Relaxed structures from a DFT study of these cases:
- the reaction O-H* + MoO2Cl2 → O-MoO2Cl* + HCl at a full inhibitor layer of (dimethylamino)trimethylsilane (bound by SiMe3(NMe2) + H* → SiC3H9* + C2H7N; 2.7 per nm²), less one molecule per cell, on amorphous Al2O3 with 7.2 OH per nm²
- MoO2Cl2 adsorbed on a full inhibitor layer of (dimethylamino)trimethylsilane (bound by SiMe3(NMe2) + H* → SiC3H9* + C2H7N; 2.7 per nm²), less one molecule per cell, on amorphous Al2O3 with 7.2 OH per nm²
- the reaction O-[C3H9Si]* + MoO2Cl2 → O-MoOCl2(O[C3H9Si])* at a full inhibitor layer of (dimethylamino)trimethylsilane (bound by SiMe3(NMe2) + H* → SiC3H9* + C2H7N; 2.7 per nm²), less one molecule per cell, on amorphous Al2O3 with 7.2 OH per nm²
- the reaction O-H* + MoO2Cl2 → O-MoO2Cl* + HCl at a full inhibitor layer of (dimethylamino)trimethylsilane (bound by SiMe3(NMe2) + H* → SiC3H9* + C2H7N; 2.7 per nm²) on amorphous Al2O3 with 7.2 OH per nm²
- MoO2Cl2 adsorbed on a full inhibitor layer of (dimethylamino)trimethylsilane (bound by SiMe3(NMe2) + H* → SiC3H9* + C2H7N; 2.7 per nm²) on amorphous Al2O3 with 7.2 OH per nm²
- the reaction O-[C3H9Si]* + MoO2Cl2 → O-MoOCl2(O[C3H9Si])* at a full inhibitor layer of (dimethylamino)trimethylsilane (bound by SiMe3(NMe2) + H* → SiC3H9* + C2H7N; 2.7 per nm²) on amorphous Al2O3 with 7.2 OH per nm²

They can include metastable forms and reference structures, such as a clean host or a free molecule. Learned potentials proposed many of the starting structures, and made any amorphous part.

A slab (Al36C9Cl2H38MoO63Si3), relaxed in r2SCAN+rVV10 with the first 52 atoms held:
152
Lattice="10.3634 0 0 -0.0736 10.699 0 0 0 30" pbc="T T F"
H 0.559 4.656 6
H 9.607 0.713 6.199
H 5.632 10.403 6.731
O 0.467 5.129 6.829
O 9.748 10.666 6.761
H 9.216 6.821 7.071
O 5.081 10.394 7.52
H 5.85 3.325 7.611
H 1.074 0.032 7.696
O 8.667 6.339 7.703
O 9.895 2.857 7.856
O 7.309 9.059 7.923
O 7.394 1.112 8.008
O 5.21 2.731 8.013
O 2.407 3.369 8.13
Al 9.449 4.684 8.081
Al 1.776 5.05 8.104
O 2.843 6.349 8.106
Al 8.641 10.293 8.097
O 1.708 0.529 8.281
Al 1.059 2.227 8.485
Al 5.694 1.061 8.626
O 7.882 4.029 8.639
O 9.609 8.793 8.656
Al 8.473 2.212 8.85
Al 5.698 9.097 8.78
Al 8.071 7.672 8.858
O 3.776 9.044 9.201
Al 3.864 3.176 9.336
O 0.419 4.942 9.326
O 9.387 0.712 9.424
Al 3.141 7.388 9.432
O 4.031 1.361 9.509
O 6.329 7.542 9.528
Al 2.936 10.63 9.5
O 5.972 10.427 9.972
Al 6.879 4.149 10.114
O 0.801 2.328 10.245
O 5.134 4.168 10.174
Al 10.305 8.272 10.16
O 1.593 7.613 10.329
O 9.011 7.104 10.36
O 7.605 2.534 10.503
O 2.728 4.054 10.619
Al 0.226 0.58 10.739
O 4.096 6.629 10.674
Al 0.954 4.024 10.781
O 1.936 10.629 10.955
O 7.274 5.504 11.122
Al 5.875 6.843 11.183
O 9.971 9.604 11.252
Al 4.009 4.947 11.604
Al 5.883 10.121 11.636
Al 8.891 5.93 11.702
O 10.071 4.562 11.96
Al 8.015 1.809 12.092
Al 1.994 7.29 12.084
O 9.735 1.305 12.216
O 6.372 8.451 12.18
O 4.384 10.546 12.486
O 6.884 0.543 12.578
O 2.467 5.658 12.559
O 5.239 5.964 12.611
O 0.288 7.455 12.692
Al 2.549 10.399 12.697
O 4.483 3.595 12.805
Al 10.097 9.158 12.906
O 2.753 8.534 13.076
O 7.604 3.093 13.2
O 2.285 1.464 13.257
O 8.634 5.947 13.51
O 0.896 10.241 13.539
Al 0.395 1.224 13.742
Al 3.494 2.544 13.802
Al 6 3.345 13.796
Al 9.717 4.38 13.832
Al 7.075 8.527 13.849
Al 5.337 0.233 14.029
O 8.822 8.64 13.975
Al 2.259 5.426 14.294
Al 5.141 6.155 14.312
O 0.157 2.886 14.373
O 5.055 1.91 14.496
Al 9.969 7.074 14.47
O 0.56 5.538 14.568
O 2.605 3.751 14.784
O 6.505 7.158 14.765
O 6.585 9.984 14.779
H 1.696 3.363 14.944
O 6.036 4.729 14.916
O 3.507 6.569 14.85
O 3.821 10.029 14.88
O 9.393 0.82 14.954
Al 2.851 8.349 14.967
Al 7.639 5.653 15.085
O 1.002 8.061 15.216
O 8.631 4.19 15.355
Al 9.146 2.516 15.652
Al 7.987 10.648 15.688
H 3.67 10.347 15.786
O 8.848 6.778 15.948
H 0.913 8.214 16.168
O 7.588 1.624 16.275
H 8.518 7.623 16.311
Cl 2.075 1.154 16.569
O 3.027 8.437 16.723
H 6.858 1.933 16.814
O 8.297 9.475 16.91
H 5.993 7.03 17.11
O 10.074 2.625 17.197
H 4.575 5.975 17.33
H 5.792 9.942 17.374
O 2.104 4.017 17.729
C 5.149 6.8 17.764
H 0.865 9.617 17.944
H 4.386 0.041 17.975
Si 4.028 8.294 17.99
H 0.364 7.924 18.136
C 4.999 9.9 18.124
Mo 1.158 2.732 18.232
H 8.261 4.767 18.438
C 0.218 8.943 18.512
Si 8.791 9.418 18.478
H 8.984 1.195 18.738
H 5.55 6.453 18.717
H 7.994 7.124 18.983
H 5.456 10.037 19.107
H 7.586 3.302 19.17
C 8.611 0.361 19.332
C 7.976 4.3 19.385
C 7.852 8.114 19.42
H 7.553 0.548 19.536
H 6.783 8.312 19.464
H 0.584 8.943 19.541
H 2.469 7.195 19.606
C 3.177 8.026 19.633
Cl 2.306 1.327 19.699
O 0.271 3.415 19.687
H 7.167 4.888 19.825
H 2.655 8.917 19.982
H -0.028 6.463 20.16
H 9.144 0.363 20.287
H 3.945 7.781 20.373
H 8.23 8.078 20.446
Si 9.427 4.189 20.546
C 10.129 5.838 21.03
H 0.702 5.703 21.577
H 9.439 6.383 21.678
H 8.612 2.198 21.765
C 9.037 3.162 22.044
H 9.935 2.98 22.638
H 8.313 3.677 22.68

A slab (Al36C9Cl2H38MoO63Si3), relaxed in r2SCAN+rVV10 with the first 52 atoms held:
152
Lattice="10.3634 0 0 -0.0736 10.699 0 0 0 30" pbc="T T F"
H 0.559 4.656 6
H 9.607 0.713 6.199
H 5.632 10.403 6.731
O 0.467 5.129 6.829
O 9.748 10.666 6.761
H 9.216 6.821 7.071
O 5.081 10.394 7.52
H 5.85 3.325 7.611
H 1.074 0.032 7.696
O 8.667 6.339 7.703
O 9.895 2.857 7.856
O 7.309 9.059 7.923
O 7.394 1.112 8.008
O 5.21 2.731 8.013
O 2.407 3.369 8.13
Al 9.449 4.684 8.081
Al 1.776 5.05 8.104
O 2.843 6.349 8.106
Al 8.641 10.293 8.097
O 1.708 0.529 8.281
Al 1.059 2.227 8.485
Al 5.694 1.061 8.626
O 7.882 4.029 8.639
O 9.609 8.793 8.656
Al 8.473 2.212 8.85
Al 5.698 9.097 8.78
Al 8.071 7.672 8.858
O 3.776 9.044 9.201
Al 3.864 3.176 9.336
O 0.419 4.942 9.326
O 9.387 0.712 9.424
Al 3.141 7.388 9.432
O 4.031 1.361 9.509
O 6.329 7.542 9.528
Al 2.936 10.63 9.5
O 5.972 10.427 9.972
Al 6.879 4.149 10.114
O 0.801 2.328 10.245
O 5.134 4.168 10.174
Al 10.305 8.272 10.16
O 1.593 7.613 10.329
O 9.011 7.104 10.36
O 7.605 2.534 10.503
O 2.728 4.054 10.619
Al 0.226 0.58 10.739
O 4.096 6.629 10.674
Al 0.954 4.024 10.781
O 1.936 10.629 10.955
O 7.274 5.504 11.122
Al 5.875 6.843 11.183
O 9.971 9.604 11.252
Al 4.009 4.947 11.604
Al 5.881 10.122 11.636
Al 8.892 5.928 11.703
O 10.082 4.575 11.962
Al 8.014 1.809 12.092
Al 2 7.291 12.089
O 9.731 1.299 12.207
O 6.367 8.45 12.179
O 4.382 10.553 12.488
O 6.887 0.539 12.579
O 2.476 5.653 12.577
O 5.237 5.964 12.615
O 0.297 7.466 12.701
Al 2.548 10.412 12.694
O 4.498 3.575 12.766
Al 10.102 9.17 12.909
O 2.755 8.547 13.071
O 7.606 3.088 13.205
O 2.285 1.487 13.269
O 8.647 5.954 13.514
O 0.902 10.259 13.534
Al 0.394 1.246 13.728
Al 3.512 2.552 13.788
Al 6.002 3.353 13.784
Al 9.746 4.395 13.844
Al 7.073 8.526 13.847
Al 5.337 0.24 14.027
O 8.82 8.653 13.974
O 0.115 2.882 14.347
Al 2.273 5.445 14.317
Al 5.142 6.162 14.317
O 5.065 1.915 14.488
Al 9.974 7.085 14.471
O 0.579 5.552 14.583
O 2.864 3.851 14.847
O 6.511 7.159 14.77
O 6.57 9.976 14.777
O 6.043 4.733 14.91
O 3.514 6.615 14.852
O 3.805 10.057 14.89
O 9.413 0.795 14.961
Al 2.853 8.373 14.961
Al 7.648 5.658 15.088
O 0.999 8.088 15.212
O 8.644 4.208 15.372
Al 9.135 2.513 15.602
H 2.443 3.499 15.652
Al 7.977 10.653 15.667
H 3.685 10.33 15.815
O 8.855 6.795 15.949
O 7.561 1.642 16.2
H 0.904 8.26 16.159
H 8.521 7.631 16.324
H 6.811 1.986 16.687
O 3.025 8.476 16.722
Cl 2.359 1.546 16.754
O 8.258 9.523 16.934
H 5.883 7.064 17.137
O 10.012 2.517 17.212
H 4.623 5.81 17.268
O 1.75 4.415 17.406
C 5.069 6.68 17.758
H 0.607 10.441 17.835
Si 3.78 8.011 18.079
H 5.403 9.86 18.098
Mo 1.016 3.104 18.166
H 0.668 8.732 18.243
Si 8.738 9.61 18.503
C 0.231 9.69 18.534
H 5.5 6.334 18.702
C 4.626 9.52 18.791
H 8.529 1.343 18.929
H 1.868 6.621 18.861
H 8.596 7.179 18.892
H 3.908 10.335 18.918
C 8.105 0.426 19.347
H 7.018 0.48 19.26
C 2.603 7.274 19.341
H 7.069 7.962 19.31
C 8.154 8.062 19.363
O 0.064 3.915 19.503
H 0.631 9.931 19.523
H 7.668 5.087 19.705
Cl 2.273 2.075 19.843
H 5.103 9.336 19.758
H 2.064 8.03 19.913
H 3.164 6.659 20.051
H 7.444 3.4 20.195
H 8.345 0.4 20.414
H 8.442 8.059 20.417
C 7.835 4.37 20.51
H 10.286 6.632 20.832
Si 9.637 4.249 20.948
H 7.255 4.698 21.375
C -0.015 5.842 21.581
H 9.671 1.892 21.7
H 1.037 5.714 21.842
C 9.958 2.853 22.131
H 0.646 2.795 22.41
H 9.816 6.177 22.475
H 9.37 3.002 23.041

A slab (Al36C6Cl2H30MoO63Si2), relaxed in r2SCAN+rVV10 with the first 52 atoms held:
140
Lattice="10.3634 0 0 -0.0736 10.699 0 0 0 27.5" pbc="T T F"
H 0.559 4.656 6
H 9.607 0.713 6.199
H 5.632 10.403 6.731
O 0.467 5.129 6.829
O 9.748 10.666 6.761
H 9.216 6.821 7.071
O 5.081 10.394 7.52
H 5.85 3.325 7.611
H 1.074 0.032 7.696
O 8.667 6.339 7.703
O 9.895 2.857 7.856
O 7.309 9.059 7.923
O 7.394 1.112 8.008
O 5.21 2.731 8.013
O 2.407 3.369 8.13
Al 9.449 4.684 8.081
Al 1.776 5.05 8.104
O 2.843 6.349 8.106
Al 8.641 10.293 8.097
O 1.708 0.529 8.281
Al 1.059 2.227 8.485
Al 5.694 1.061 8.626
O 7.882 4.029 8.639
O 9.609 8.793 8.656
Al 8.473 2.212 8.85
Al 5.698 9.097 8.78
Al 8.071 7.672 8.858
O 3.776 9.044 9.201
Al 3.864 3.176 9.336
O 0.419 4.942 9.326
O 9.387 0.712 9.424
Al 3.141 7.388 9.432
O 4.031 1.361 9.509
O 6.329 7.542 9.528
Al 2.936 10.63 9.5
O 5.972 10.427 9.972
Al 6.879 4.149 10.114
O 0.801 2.328 10.245
O 5.134 4.168 10.174
Al 10.305 8.272 10.16
O 1.593 7.613 10.329
O 9.011 7.104 10.36
O 7.605 2.534 10.503
O 2.728 4.054 10.619
Al 0.226 0.58 10.739
O 4.096 6.629 10.674
Al 0.954 4.024 10.781
O 1.936 10.629 10.955
O 7.274 5.504 11.122
Al 5.875 6.843 11.183
O 9.971 9.604 11.252
Al 4.009 4.947 11.604
Al 5.894 10.116 11.637
Al 8.888 5.924 11.704
O 10.073 4.561 11.96
Al 8.001 1.821 12.096
Al 1.994 7.272 12.074
O 9.722 1.312 12.198
O 6.379 8.448 12.192
O 4.39 10.537 12.477
O 6.871 0.556 12.583
O 2.479 5.65 12.572
O 5.235 5.98 12.62
O 0.3 7.46 12.696
Al 2.557 10.41 12.709
O 4.487 3.612 12.814
Al 10.095 9.158 12.902
O 2.762 8.521 13.051
O 7.587 3.121 13.175
O 2.282 1.463 13.275
O 8.632 5.943 13.51
O 0.891 10.245 13.541
Al 0.354 1.231 13.719
Al 3.486 2.563 13.788
Al 6.002 3.342 13.82
Al 9.713 4.363 13.84
Al 7.075 8.52 13.873
Al 5.342 0.246 14.017
O 8.826 8.626 13.967
Al 2.261 5.401 14.305
Al 5.149 6.155 14.321
O 0.212 2.893 14.366
O 5.031 1.911 14.492
O 0.564 5.55 14.55
Al 9.969 7.074 14.461
O 2.575 3.721 14.807
O 6.501 7.156 14.805
O 6.57 9.984 14.777
O 3.681 10.093 14.824
O 9.368 0.846 14.917
H 1.616 3.345 14.861
O 6.035 4.731 14.935
O 3.5 6.573 14.876
Al 2.861 8.371 14.892
Al 7.657 5.638 15.098
O 1.041 8.079 15.245
O 8.646 4.167 15.348
H 3.438 10.558 15.656
Al 7.985 10.664 15.704
Al 9.226 2.51 15.773
O 8.869 6.775 15.937
H 0.809 8.421 16.12
O 7.589 1.615 16.31
H 8.549 7.623 16.311
O 3.27 8.406 16.718
O 8.448 9.444 16.83
H 7.048 1.824 17.073
H 0.721 5.535 17.111
H 3.246 7.53 17.125
O 10.178 2.527 17.2
O 3.068 0.196 17.281
H 2.218 4.602 17.361
O 5.525 9.952 17.577
C 1.292 4.945 17.833
H 0.769 9.995 18.057
H 0.613 8.22 18.223
Mo 3.962 9.796 18.176
Si 0.268 3.487 18.432
Si 8.78 9.373 18.447
H 8.458 4.656 18.542
C 0.271 9.189 18.606
H 1.566 5.592 18.671
H 8.291 6.961 18.689
H 8.8 1.104 18.843
H 6.849 7.927 19.034
H 2.167 2.075 19.102
C 7.932 7.878 19.161
C 8.315 0.239 19.303
H 7.231 0.374 19.263
C 9.101 4.162 19.277
Cl 3.705 7.797 19.422
C 1.293 2.481 19.618
H 0.605 9.241 19.646
H 8.52 3.368 19.75
H 0.73 1.635 20.019
H 9.343 4.899 20.047
Cl 4.165 0.233 20.147
H 8.134 7.788 20.232
H 8.601 0.22 20.358
H 1.651 3.075 20.462

A slab (Al36C6Cl2H30MoO63Si2), relaxed in r2SCAN+rVV10 with the first 52 atoms held:
140
Lattice="10.3634 0 0 -0.0736 10.699 0 0 0 27.5" pbc="T T F"
H 0.559 4.656 6
H 9.607 0.713 6.199
H 5.632 10.403 6.731
O 0.467 5.129 6.829
O 9.748 10.666 6.761
H 9.216 6.821 7.071
O 5.081 10.394 7.52
H 5.85 3.325 7.611
H 1.074 0.032 7.696
O 8.667 6.339 7.703
O 9.895 2.857 7.856
O 7.309 9.059 7.923
O 7.394 1.112 8.008
O 5.21 2.731 8.013
O 2.407 3.369 8.13
Al 9.449 4.684 8.081
Al 1.776 5.05 8.104
O 2.843 6.349 8.106
Al 8.641 10.293 8.097
O 1.708 0.529 8.281
Al 1.059 2.227 8.485
Al 5.694 1.061 8.626
O 7.882 4.029 8.639
O 9.609 8.793 8.656
Al 8.473 2.212 8.85
Al 5.698 9.097 8.78
Al 8.071 7.672 8.858
O 3.776 9.044 9.201
Al 3.864 3.176 9.336
O 0.419 4.942 9.326
O 9.387 0.712 9.424
Al 3.141 7.388 9.432
O 4.031 1.361 9.509
O 6.329 7.542 9.528
Al 2.936 10.63 9.5
O 5.972 10.427 9.972
Al 6.879 4.149 10.114
O 0.801 2.328 10.245
O 5.134 4.168 10.174
Al 10.305 8.272 10.16
O 1.593 7.613 10.329
O 9.011 7.104 10.36
O 7.605 2.534 10.503
O 2.728 4.054 10.619
Al 0.226 0.58 10.739
O 4.096 6.629 10.674
Al 0.954 4.024 10.781
O 1.936 10.629 10.955
O 7.274 5.504 11.122
Al 5.875 6.843 11.183
O 9.971 9.604 11.252
Al 4.009 4.947 11.604
Al 5.896 10.11 11.632
Al 8.891 5.926 11.705
O 10.07 4.557 11.959
Al 8.005 1.82 12.096
Al 1.986 7.266 12.07
O 9.725 1.309 12.208
O 6.383 8.449 12.196
O 4.395 10.547 12.457
O 6.873 0.551 12.586
O 2.483 5.651 12.578
O 5.232 5.983 12.623
O 0.285 7.444 12.676
Al 2.565 10.408 12.698
O 4.486 3.61 12.813
Al 10.102 9.15 12.902
O 2.748 8.521 13.037
O 7.588 3.12 13.174
O 2.294 1.453 13.29
O 8.624 5.935 13.511
O 0.897 10.241 13.537
Al 0.364 1.225 13.732
Al 3.493 2.561 13.798
Al 6.002 3.348 13.816
Al 9.708 4.351 13.839
Al 7.077 8.526 13.882
Al 5.371 0.249 13.997
O 8.828 8.62 13.962
Al 2.26 5.41 14.313
Al 5.142 6.168 14.325
O 0.219 2.89 14.373
Al 9.952 7.061 14.448
O 5.044 1.908 14.488
O 0.558 5.543 14.544
O 2.582 3.729 14.809
O 6.499 7.161 14.809
O 3.761 10.038 14.8
O 6.591 9.996 14.793
H 1.625 3.351 14.866
O 6.027 4.736 14.933
O 3.494 6.597 14.891
Al 2.835 8.383 14.883
O 9.396 0.843 14.951
Al 7.651 5.631 15.099
O 1.005 8.073 15.204
O 8.642 4.159 15.348
H 3.463 10.55 15.584
Al 8.004 10.667 15.727
Al 9.247 2.516 15.799
O 8.862 6.766 15.937
H 0.782 8.424 16.077
O 7.62 1.611 16.349
H 8.542 7.613 16.309
O 3.073 8.495 16.737
O 8.419 9.433 16.857
Cl 2.483 0.658 17.064
H 7.067 1.819 17.105
H 0.818 5.577 17.057
H 3.047 7.607 17.119
O 10.202 2.583 17.225
H 2.267 4.586 17.372
C 1.348 4.988 17.81
O 5.233 10.306 18.029
H 0.368 7.851 18.187
H 0.769 9.595 18.16
H 8.473 4.82 18.332
Si 0.248 3.595 18.433
Mo 3.663 9.795 18.371
Si 8.724 9.298 18.476
H 1.633 5.647 18.635
C 0.164 8.824 18.647
H 7.841 6.991 18.672
H 9.046 1.024 18.852
C 9.047 4.348 19.135
H 6.599 8.188 19.051
C 7.655 7.946 19.168
C 8.485 0.22 19.335
H 7.422 0.472 19.321
Cl 3.9 7.683 19.327
H 2.151 2.347 19.432
H 8.415 3.586 19.599
H 0.479 8.76 19.692
C 1.169 2.683 19.773
O 3.204 10.545 19.804
H 9.251 5.112 19.889
H 0.625 1.801 20.117
H 7.843 7.796 20.235
H 8.799 0.173 20.381
H 1.327 3.332 20.638

A slab (Al36C6H30O61Si2), relaxed in r2SCAN+rVV10 with the first 52 atoms held:
135
Lattice="10.3634 0 0 -0.0736 10.699 0 0 0 27.5" pbc="T T F"
H 0.559 4.656 6
H 9.607 0.713 6.199
H 5.632 10.403 6.731
O 0.467 5.129 6.829
O 9.748 10.666 6.761
H 9.216 6.821 7.071
O 5.081 10.394 7.52
H 5.85 3.325 7.611
H 1.074 0.032 7.696
O 8.667 6.339 7.703
O 9.895 2.857 7.856
O 7.309 9.059 7.923
O 7.394 1.112 8.008
O 5.21 2.731 8.013
O 2.407 3.369 8.13
Al 9.449 4.684 8.081
Al 1.776 5.05 8.104
O 2.843 6.349 8.106
Al 8.641 10.293 8.097
O 1.708 0.529 8.281
Al 1.059 2.227 8.485
Al 5.694 1.061 8.626
O 7.882 4.029 8.639
O 9.609 8.793 8.656
Al 8.473 2.212 8.85
Al 5.698 9.097 8.78
Al 8.071 7.672 8.858
O 3.776 9.044 9.201
Al 3.864 3.176 9.336
O 0.419 4.942 9.326
O 9.387 0.712 9.424
Al 3.141 7.388 9.432
O 4.031 1.361 9.509
O 6.329 7.542 9.528
Al 2.936 10.63 9.5
O 5.972 10.427 9.972
Al 6.879 4.149 10.114
O 0.801 2.328 10.245
O 5.134 4.168 10.174
Al 10.305 8.272 10.16
O 1.593 7.613 10.329
O 9.011 7.104 10.36
O 7.605 2.534 10.503
O 2.728 4.054 10.619
Al 0.226 0.58 10.739
O 4.096 6.629 10.674
Al 0.954 4.024 10.781
O 1.936 10.629 10.955
O 7.274 5.504 11.122
Al 5.875 6.843 11.183
O 9.971 9.604 11.252
Al 4.009 4.947 11.604
Al 5.879 10.122 11.641
Al 8.893 5.927 11.702
O 10.066 4.551 11.954
Al 8.006 1.817 12.092
Al 1.993 7.276 12.081
O 9.727 1.312 12.202
O 6.369 8.455 12.198
O 4.38 10.545 12.498
O 6.869 0.558 12.581
O 2.479 5.65 12.568
O 5.236 5.976 12.621
O 0.281 7.435 12.669
Al 2.547 10.396 12.687
O 4.495 3.6 12.804
Al 10.098 9.138 12.902
O 2.747 8.53 13.072
O 7.607 3.121 13.177
O 2.298 1.44 13.297
O 8.625 5.928 13.509
O 0.89 10.237 13.527
Al 0.374 1.222 13.714
Al 3.506 2.547 13.788
Al 6.013 3.342 13.808
Al 9.701 4.344 13.825
Al 7.072 8.521 13.878
Al 5.358 0.235 14.037
O 8.823 8.613 13.964
Al 2.26 5.395 14.302
Al 5.143 6.158 14.324
O 0.219 2.886 14.359
Al 9.959 7.047 14.45
O 5.058 1.914 14.497
O 0.557 5.523 14.537
H 1.623 3.336 14.836
O 2.582 3.71 14.795
O 6.503 7.154 14.806
O 6.621 10.002 14.79
O 9.423 0.836 14.944
O 6.037 4.726 14.929
O 3.498 6.553 14.88
Al 2.852 8.345 14.945
O 3.885 10.004 14.904
Al 7.653 5.625 15.092
O 0.989 8.046 15.188
O 8.652 4.155 15.354
Al 8.034 10.662 15.699
Al 9.266 2.512 15.775
O 8.861 6.752 15.943
H 3.897 10.088 15.874
H 0.816 8.389 16.075
O 7.64 1.611 16.324
H 8.537 7.602 16.297
O 3.067 8.608 16.688
O 8.407 9.447 16.862
H 7.09 1.863 17.066
H 0.834 5.539 17.099
O 10.222 2.542 17.207
H 2.902 7.899 17.31
H 2.296 4.565 17.363
C 1.379 4.935 17.83
H 0.263 7.822 18.289
H 0.76 9.526 18.314
Si 0.299 3.52 18.425
H 8.535 4.758 18.44
Si 8.652 9.292 18.482
H 7.743 6.991 18.642
H 1.666 5.579 18.666
C 0.068 8.797 18.747
H 8.922 1.023 18.883
H 6.471 8.194 18.885
C 7.513 7.952 19.106
H 2.162 2.101 19.231
C 9.13 4.259 19.211
C 8.348 0.21 19.334
H 7.283 0.454 19.26
C 1.259 2.523 19.682
H 8.506 3.492 19.677
H 0.312 8.705 19.808
H 9.368 5.005 19.974
H 0.666 1.691 20.068
H 7.604 7.818 20.187
H 8.595 0.169 20.398
H 1.566 3.136 20.532

A slab (Al36C6H30O61Si2), relaxed in r2SCAN+rVV10 with the first 52 atoms held:
135
Lattice="10.3634 0 0 -0.0736 10.699 0 0 0 27.5" pbc="T T F"
H 0.559 4.656 6
H 9.607 0.713 6.199
H 5.632 10.403 6.731
O 0.467 5.129 6.829
O 9.748 10.666 6.761
H 9.216 6.821 7.071
O 5.081 10.394 7.52
H 5.85 3.325 7.611
H 1.074 0.032 7.696
O 8.667 6.339 7.703
O 9.895 2.857 7.856
O 7.309 9.059 7.923
O 7.394 1.112 8.008
O 5.21 2.731 8.013
O 2.407 3.369 8.13
Al 9.449 4.684 8.081
Al 1.776 5.05 8.104
O 2.843 6.349 8.106
Al 8.641 10.293 8.097
O 1.708 0.529 8.281
Al 1.059 2.227 8.485
Al 5.694 1.061 8.626
O 7.882 4.029 8.639
O 9.609 8.793 8.656
Al 8.473 2.212 8.85
Al 5.698 9.097 8.78
Al 8.071 7.672 8.858
O 3.776 9.044 9.201
Al 3.864 3.176 9.336
O 0.419 4.942 9.326
O 9.387 0.712 9.424
Al 3.141 7.388 9.432
O 4.031 1.361 9.509
O 6.329 7.542 9.528
Al 2.936 10.63 9.5
O 5.972 10.427 9.972
Al 6.879 4.149 10.114
O 0.801 2.328 10.245
O 5.134 4.168 10.174
Al 10.305 8.272 10.16
O 1.593 7.613 10.329
O 9.011 7.104 10.36
O 7.605 2.534 10.503
O 2.728 4.054 10.619
Al 0.226 0.58 10.739
O 4.096 6.629 10.674
Al 0.954 4.024 10.781
O 1.936 10.629 10.955
O 7.274 5.504 11.122
Al 5.875 6.843 11.183
O 9.971 9.604 11.252
Al 4.009 4.947 11.604
Al 5.878 10.122 11.641
Al 8.893 5.926 11.703
O 10.066 4.55 11.954
Al 8.006 1.817 12.092
Al 1.994 7.277 12.082
O 9.726 1.311 12.204
O 6.369 8.455 12.197
O 4.379 10.543 12.5
O 6.869 0.558 12.581
O 2.48 5.651 12.568
O 5.236 5.975 12.621
O 0.282 7.435 12.669
Al 2.546 10.395 12.689
O 4.496 3.598 12.801
Al 10.097 9.138 12.902
O 2.747 8.529 13.074
O 7.609 3.121 13.177
O 2.299 1.438 13.298
O 8.625 5.927 13.508
O 0.889 10.235 13.528
Al 0.374 1.221 13.718
Al 3.508 2.546 13.786
Al 6.014 3.343 13.805
Al 9.7 4.341 13.826
Al 7.072 8.522 13.878
Al 5.359 0.236 14.037
O 8.823 8.611 13.962
Al 2.261 5.395 14.302
Al 5.144 6.158 14.324
O 0.221 2.885 14.363
Al 9.959 7.045 14.447
O 5.059 1.915 14.497
O 0.557 5.521 14.536
H 1.622 3.336 14.83
O 2.582 3.709 14.789
O 6.504 7.153 14.805
O 6.623 10.005 14.789
O 9.423 0.837 14.947
O 6.038 4.726 14.928
O 3.5 6.552 14.881
Al 2.853 8.344 14.948
O 3.884 10.003 14.907
Al 7.654 5.624 15.092
O 0.99 8.042 15.191
O 8.654 4.156 15.357
Al 8.035 10.662 15.702
Al 9.268 2.513 15.783
O 8.862 6.752 15.941
H 3.898 10.086 15.877
H 0.817 8.368 16.085
O 7.645 1.608 16.334
H 8.538 7.608 16.285
O 3.068 8.602 16.693
O 8.407 9.439 16.854
H 7.079 1.868 17.061
H 0.929 5.502 17.055
O 10.218 2.547 17.218
H 2.374 4.503 17.327
H 2.927 7.881 17.306
C 1.466 4.897 17.792
H 0.055 7.607 18.189
Si 0.358 3.517 18.417
H 8.677 4.889 18.499
H 7.398 7.031 18.5
H 0.693 9.242 18.477
Si 8.572 9.217 18.476
H 1.767 5.55 18.618
H 6.27 8.358 18.783
C 10.282 8.525 18.77
H 9.064 0.91 18.909
C 7.273 7.988 19.014
H 2.182 2.024 19.169
C 9.244 4.321 19.243
H 7.388 0.493 19.312
C 8.425 0.147 19.361
C 1.321 2.496 19.652
H 8.574 3.582 19.69
H 0.088 8.264 19.818
H 9.544 5.02 20.028
H 0.706 1.7 20.078
H 7.321 7.788 20.087
H 8.688 0.063 20.418
H 1.694 3.107 20.477
